Relaxed structures: Pca21 HfO2(100) on C2/c Ta2O5(111)

2 cells of HfO2(100) on 1 of Ta2O5(111), with [01-1] along [1-10]; the film is strained by +4.1% and −4.8% in the plane and +0.9% along its normal. The learned potential PET-MAD placed the film on the substrate, for up to three pairs of terminations. DFT then relaxed up to 6 Å on each side of the interface, with the rest of the substrate held and the rest of the film rigid, and the same atoms of each slab alone.

The interface (28 Hf, 116 O and 24 Ta atoms), relaxed in r2SCAN+rVV10:
168
Lattice="6.841 0 0 -0.4338 7.3202 0 0 0 51.2" pbc="T T F"
O -0.031 6.255 6.536
O 2.839 6.934 6.679
O -0.086 2.358 6.967
O 1.905 4.12 7.151
O 4.901 4.379 7.311
Ta 0.032 4.457 7.344
Ta 0.146 0.578 7.49
O 3.639 2.031 7.983
Ta 3.546 0.095 8.32
Ta 3.426 3.82 8.329
O 5.511 0.101 8.431
O 1.539 0.635 8.711
O 0.149 4.944 9.06
O 2.741 5.662 9.239
O 1.956 3.201 9.881
O 4.515 3.847 10.024
O 3.564 0.957 10.496
O 6.51 1.545 10.721
Ta 1.417 5.087 10.731
Ta 1.607 1.492 10.758
O 1.004 6.838 11.082
O 4.975 6.304 11.309
Ta 5.091 0.754 11.722
O -0.039 4.292 11.695
Ta 4.903 4.379 11.739
O 2.853 4.939 12.041
O 1.89 2.042 12.458
O 4.461 2.63 12.587
O 3.679 0.176 13.217
O 6.249 0.764 13.346
O 4.853 5.187 13.763
Ta 2.823 5.728 14.027
O 0.914 5.825 14.041
Ta 3.056 2.04 14.057
O 2.722 3.805 14.481
O -0.146 3.226 14.624
Ta 6.361 4.99 15.047
O 1.661 1.205 15.064
Ta 6.593 1.302 15.077
O 4.563 1.843 15.341
O 3.167 6.266 15.758
O 5.737 6.854 15.888
O 4.956 4.4 16.517
O 0.685 4.988 16.647
O 6.564 2.092 17.064
Ta 4.534 2.632 17.328
O 2.625 2.729 17.341
Ta 4.332 6.265 17.358
O 4.432 0.709 17.781
O 1.564 0.13 17.924
Ta 1.23 1.894 18.348
O 2.938 5.43 18.364
Ta 1.029 5.527 18.378
O 5.84 6.068 18.642
O 4.878 3.171 19.059
O 0.607 3.759 19.189
O 6.666 1.304 19.818
O 2.396 1.893 19.947
O 1 6.316 20.364
O 3.908 6.945 20.625
Ta 5.813 6.859 20.628
Ta 6.035 3.168 20.666
O 5.722 4.929 21.095
O 2.829 4.338 21.192
Ta 2.516 6.092 21.639
O 4.629 2.349 21.669
Ta 2.719 2.434 21.669
O 0.691 2.952 21.97
O 6.627 0.125 22.335
O 2.359 0.667 22.504
O 1.107 5.484 23.078
O 3.755 6.097 23.165
O 2.684 3.273 23.703
Ta 0.941 0.08 23.947
Ta 0.612 3.769 23.971
O 5.551 3.826 24.03
O 0.615 1.842 24.451
O 4.595 1.428 24.69
O 5.972 6.461 24.803
Ta 4.019 6.859 24.843
Ta 4.042 3.264 25.071
O 2.043 6.948 25.12
O 0.98 4.309 25.698
O 3.611 5.1 25.897
O 3.091 2.314 26.601
O 5.285 3.5 26.707
O 4.57 7.214 26.786
Hf 1.46 5.78 27.025
O 1.028 0.205 27.067
Hf 5.037 1.698 27.594
Hf 4.842 5.342 27.774
Hf 1.783 1.721 28.047
O 0.003 5.174 28.349
O 2.902 5.9 28.406
O 6.694 2.186 28.535
O 3.711 1.679 29.07
O 1.82 3.465 29.245
O 5.005 6.963 29.274
O 4.819 4.089 29.478
O 1.704 0.361 29.647
Hf -0.023 3.676 30.062
Hf 3.191 7.125 30.224
Hf 3.294 3.38 30.624
Hf -0.385 7.265 30.64
O 6.25 1.895 31.069
O 2.702 5.416 31.124
O -0.304 5.269 31.448
O 3.297 1.506 31.615
O 1.482 3.388 31.852
O 4.699 7.069 31.887
O 1.248 0.009 32.344
O 4.451 3.669 32.344
Hf 5.095 1.614 32.839
Hf 1.458 5.274 32.839
Hf 1.78 1.777 33.209
Hf 4.984 5.437 33.209
O 6.682 2.37 33.769
O 3.045 6.03 33.769
O 3.604 1.847 34.273
O -0.033 5.507 34.273
O 5.424 0.018 34.439
O 1.786 3.678 34.439
O 1.66 0.54 34.942
O 4.864 4.2 34.942
Hf -0.038 3.607 35.501
Hf 3.166 7.267 35.501
Hf 3.278 3.445 35.873
Hf -0.36 7.105 35.873
O 6.272 1.84 36.368
O 2.635 5.5 36.368
O 3.311 1.556 36.883
O 6.514 5.216 36.883
O 1.492 3.386 37.098
O 4.696 7.046 37.098
O 1.248 0.009 37.614
O 4.451 3.669 37.614
Hf 5.095 1.614 38.109
Hf 1.458 5.274 38.109
Hf 1.78 1.777 38.479
Hf 4.984 5.437 38.479
O 6.682 2.37 39.039
O 3.045 6.03 39.039
O 3.591 1.847 39.493
O -0.047 5.507 39.493
O 5.407 0.015 39.801
O 1.77 3.675 39.801
O 1.682 0.481 40.191
O 4.885 4.141 40.191
Hf -0.066 3.609 40.815
Hf 3.137 7.269 40.815
Hf 3.292 3.479 41.156
Hf -0.346 7.139 41.156
O 6.524 1.823 41.744
O 2.887 5.483 41.744
O 3.39 1.619 42.034
O -0.247 5.279 42.034
O 1.595 3.482 42.618
O 4.799 7.142 42.618
O 4.726 3.591 42.844
O 1.089 7.252 42.844
Hf 5.093 1.71 43.521
Hf 1.456 5.37 43.521
Hf 1.747 1.723 43.659
Hf 4.95 5.383 43.659
O -0.041 1.775 44.527
O 3.162 5.435 44.527
O 3.436 1.651 44.656
O -0.202 5.311 44.656

The strained slab of Pca21 HfO2(100) alone (28 Hf and 56 O atoms), relaxed in r2SCAN+rVV10:
84
Lattice="6.841 0 0 -0.4338 7.3202 0 0 0 32" pbc="T T F"
O 4.894 1.191 7.005
O 5.214 4.886 7.156
O 2.483 3.433 7.319
O 0.407 7.283 7.46
Hf 5.247 6.82 7.73
Hf 4.682 3.022 7.892
Hf 1.471 5.171 8.137
Hf 1.605 1.769 8.32
O 6.646 2.662 8.552
O 2.926 6.303 8.579
O 3.512 1.927 9.284
O 0.082 5.586 9.495
O 5.408 0.009 9.633
O 1.697 3.692 9.656
O 4.809 4.006 9.848
O 1.585 0.687 10.05
Hf 3.139 7.318 10.517
Hf -0.148 3.65 10.588
Hf 3.252 3.423 10.974
Hf -0.366 7.075 10.993
O 6.248 1.865 11.429
O 2.631 5.547 11.383
O 3.305 1.547 11.95
O 6.469 5.191 11.999
O 1.496 3.407 12.23
O 4.693 7.059 12.204
O 1.246 0.011 12.701
O 4.449 3.671 12.701
Hf 5.093 1.616 13.196
Hf 1.456 5.276 13.196
Hf 1.778 1.779 13.565
Hf 4.982 5.439 13.565
O 6.68 2.371 14.125
O 3.043 6.032 14.125
O 3.602 1.849 14.629
O -0.035 5.509 14.629
O 5.422 0.019 14.795
O 1.785 3.68 14.795
O 1.659 0.542 15.299
O 4.862 4.202 15.299
Hf -0.04 3.608 15.858
Hf 3.164 7.269 15.858
Hf 3.276 3.446 16.229
Hf -0.362 7.107 16.229
O 6.27 1.841 16.724
O 2.633 5.502 16.724
O 3.309 1.557 17.239
O 6.512 5.217 17.239
O 1.49 3.387 17.454
O 4.694 7.048 17.454
O 1.246 0.011 17.97
O 4.449 3.671 17.97
Hf 5.093 1.616 18.465
Hf 1.456 5.276 18.465
Hf 1.778 1.779 18.835
Hf 4.982 5.439 18.835
O 6.68 2.371 19.395
O 3.043 6.032 19.395
O 3.589 1.848 19.849
O -0.049 5.508 19.849
O 5.405 0.016 20.157
O 1.768 3.676 20.157
O 1.68 0.482 20.547
O 4.883 4.142 20.547
Hf -0.068 3.611 21.171
Hf 3.135 7.271 21.171
Hf 3.29 3.481 21.512
Hf -0.348 7.141 21.512
O 6.522 1.825 22.101
O 2.885 5.485 22.101
O 3.388 1.621 22.39
O -0.249 5.281 22.39
O 1.593 3.484 22.974
O 4.797 7.144 22.974
O 4.724 3.593 23.2
O 1.087 7.253 23.2
Hf 5.091 1.712 23.877
Hf 1.454 5.372 23.877
Hf 1.745 1.725 24.015
Hf 4.948 5.385 24.015
O -0.043 1.777 24.883
O 3.16 5.437 24.883
O 3.434 1.652 25.012
O -0.204 5.313 25.012
